Relaxed structures from a DFT study of Te on Si's site next to interstitial N in Si (Fd-3m)

They can include metastable forms, forms that only their symmetry keeps from distorting, and reference structures, such as a clean host or a free molecule. Many lattices were held, and may come from another functional. Learned potentials proposed many of the starting structures, and made any amorphous part.

A supercell with the defect (1 N, 215 Si and 1 Te atoms, charge +1), relaxed in r2SCAN:
217
Lattice="16.3327 0 0 0 0 16.3327 0 -16.3327 0" pbc="T T T"
Si 6.144 -15.653 0.696
Si 11.559 -15.652 0.7
Si 0.684 -15.65 0.688
Si 3.403 -12.923 0.684
Si 8.845 -12.93 0.689
Si 14.29 -12.921 0.699
Si 0.684 -10.2 0.682
Si 6.123 -10.207 0.681
Si 11.569 -10.207 0.689
Si 3.407 -7.492 0.668
Si 8.845 -7.484 0.681
Si 14.291 -7.505 0.694
Si 0.686 -4.776 0.683
Si 6.13 -4.769 0.669
Si 11.561 -4.765 0.686
Si 3.414 -2.048 0.683
Si 8.837 -2.046 0.683
Si 14.289 -2.046 0.688
Si 4.774 -14.285 2.029
Si 15.655 -14.29 2.046
Si 2.041 -11.562 2.041
Si 7.484 -11.566 2.042
Si 15.649 -8.873 2.044
Si 4.764 -8.847 2.039
Si 10.206 -8.844 2.042
Si 2.05 -6.142 2.031
Si 7.487 -6.124 2.04
Si 12.924 -6.136 2.029
Si 4.782 -3.409 2.032
Si 10.201 -3.4 2.041
Si 15.658 -3.412 2.035
Si 2.052 -0.685 2.035
Si 7.514 -0.677 2.047
Si 12.93 -0.683 2.046
Si 10.206 -14.288 2.056
Si 12.928 -11.566 2.056
Si 3.426 -15.654 3.378
Si 8.862 -15.655 3.424
Si 14.298 -15.66 3.402
Si 0.682 -12.926 3.401
Si 6.124 -12.929 3.401
Si 11.57 -12.931 3.412
Si 3.405 -10.21 3.403
Si 8.846 -10.207 3.401
Si 14.294 -10.222 3.423
Si 0.689 -7.523 3.376
Si 6.127 -7.488 3.399
Si 11.567 -7.485 3.401
Si 3.422 -4.783 3.379
Si 8.849 -4.766 3.403
Si 14.292 -4.787 3.377
Si 0.692 -2.053 3.387
Si 6.162 -2.05 3.377
Si 11.564 -2.043 3.401
Si 2.071 -14.285 4.725
Si 15.652 -6.177 4.708
Si 2.065 -3.423 4.725
Si 12.925 -3.432 4.724
Si 4.817 -0.679 4.709
Si 15.667 -0.693 4.748
Si 7.481 -14.291 4.76
Si 12.938 -14.299 4.763
Si 4.766 -11.569 4.763
Si 10.207 -11.567 4.762
Si 15.652 -11.587 4.787
Si 2.044 -8.856 4.765
Si 7.487 -8.847 4.761
Si 12.931 -8.841 4.761
Si 4.771 -6.13 4.761
Si 10.209 -6.125 4.764
Si 7.496 -3.404 4.765
Si 10.228 -0.678 4.79
Si 0.713 -4.854 6.027
Si 3.493 -2.072 6.028
Si 0.74 -15.664 6.069
Si 6.126 -15.654 6.122
Si 14.295 -12.971 6.148
Si 3.405 -12.934 6.121
Si 8.833 -12.924 6.112
Si 0.683 -10.216 6.131
Si 6.125 -10.208 6.121
Si 11.562 -10.194 6.113
Si 3.412 -7.498 6.121
Si 8.847 -7.486 6.121
Si 14.293 -7.486 6.122
Si 6.137 -4.774 6.121
Si 11.573 -4.766 6.121
Si 14.304 -2.102 6.067
Si 8.856 -2.044 6.132
Si 11.611 -15.656 6.151
Si 15.68 -3.528 7.347
Si 2.169 -0.708 7.348
Si 4.759 -14.296 7.486
Si 10.184 -14.296 7.466
Si 15.72 -14.32 7.464
Si 2.047 -11.575 7.489
Si 7.479 -11.566 7.486
Si 12.939 -11.545 7.466
Si 4.767 -8.851 7.484
Si 10.206 -8.839 7.486
Si 15.656 -8.846 7.482
Si 2.05 -6.138 7.47
Si 7.491 -6.127 7.485
Si 12.936 -6.118 7.486
Si 4.778 -3.409 7.47
Si 10.216 -3.407 7.49
Si 12.965 -0.75 7.462
Si 7.486 -0.683 7.483
Si 0.77 -2.131 8.535
Si 14.747 -16.106 8.634
Si 3.4 -15.68 8.831
Si 6.117 -12.929 8.843
Si 11.367 -12.727 8.758
Si 3.405 -10.21 8.847
Si 14.284 -10.194 8.849
Si 8.789 -10.15 8.839
Si 0.683 -7.484 8.843
Si 6.095 -7.456 8.842
Si 11.567 -7.478 8.843
Si 8.849 -4.765 8.847
Si 14.319 -4.76 8.832
Si 3.37 -4.731 8.832
Si 6.123 -2.043 8.843
Si 8.834 -15.645 8.851
Si 0.694 -12.95 8.853
Si 11.591 -2.055 8.854
N 15.95 -0.981 9.072
Te 12.903 -14.263 10.102
Si 2.042 -14.318 10.211
Si 7.47 -14.287 10.209
Si 4.76 -11.57 10.211
Si 10.111 -11.471 10.247
Si 15.676 -11.548 10.185
Si 2.046 -8.841 10.202
Si 7.445 -8.805 10.212
Si 12.927 -8.831 10.208
Si 4.733 -6.093 10.194
Si 10.209 -6.121 10.211
Si 15.655 -6.124 10.204
Si 7.481 -3.406 10.202
Si 12.957 -3.403 10.213
Si 1.987 -3.347 10.17
Si 4.763 -0.683 10.205
Si 10.189 -0.703 10.187
Si 15.447 -0.479 10.658
Si 6.118 -15.654 11.57
Si 3.401 -12.943 11.566
Si 8.811 -12.917 11.576
Si 0.691 -10.197 11.573
Si 6.111 -10.197 11.569
Si 11.555 -10.171 11.576
Si 3.395 -7.471 11.563
Si 8.835 -7.472 11.569
Si 14.293 -7.479 11.57
Si 6.109 -4.756 11.564
Si 11.58 -4.763 11.568
Si 0.668 -4.741 11.554
Si 8.836 -2.052 11.573
Si 3.378 -2.028 11.554
Si 11.447 -15.734 11.685
Si 0.739 -15.58 11.721
Si 14.372 -12.806 11.682
Si 14.217 -2.101 11.723
Si 4.764 -14.292 12.936
Si 2.044 -11.571 12.927
Si 7.466 -11.553 12.942
Si 4.754 -8.835 12.925
Si 10.191 -8.826 12.942
Si 15.651 -8.841 12.928
Si 2.032 -6.106 12.917
Si 7.473 -6.115 12.925
Si 12.932 -6.125 12.936
Si 4.744 -3.393 12.916
Si 10.209 -3.405 12.927
Si 7.481 -0.68 12.929
Si 10.164 -14.257 12.967
Si 15.66 -14.255 13.022
Si 12.895 -11.525 12.966
Si 15.658 -3.437 12.988
Si 2.077 -0.685 12.989
Si 12.893 -0.691 13.026
Si 8.822 -15.654 14.31
Si 3.429 -15.648 14.328
Si 14.278 -15.641 14.337
Si 0.687 -12.884 14.34
Si 6.115 -12.924 14.298
Si 11.562 -12.924 14.316
Si 3.401 -10.204 14.285
Si 8.841 -10.203 14.297
Si 14.292 -10.184 14.309
Si 0.68 -7.478 14.284
Si 6.122 -7.484 14.287
Si 11.562 -7.476 14.299
Si 3.4 -4.761 14.286
Si 8.841 -4.762 14.286
Si 14.287 -4.791 14.327
Si 11.52 -2.052 14.342
Si 0.685 -2.047 14.318
Si 6.114 -2.041 14.283
Si 2.039 -8.843 15.641
Si 4.763 -6.124 15.644
Si 7.481 -3.399 15.641
Si 2.046 -14.286 15.664
Si 7.477 -14.281 15.661
Si 12.919 -14.279 15.685
Si 4.758 -11.561 15.652
Si 10.199 -11.559 15.665
Si 15.643 -11.545 15.678
Si 7.481 -8.841 15.654
Si 12.92 -8.838 15.661
Si 10.2 -6.118 15.653
Si 15.653 -6.146 15.673
Si 2.05 -3.41 15.663
Si 12.926 -3.408 15.665
Si 4.787 -0.68 15.674
Si 10.184 -0.672 15.68
Si 15.655 -0.682 15.67
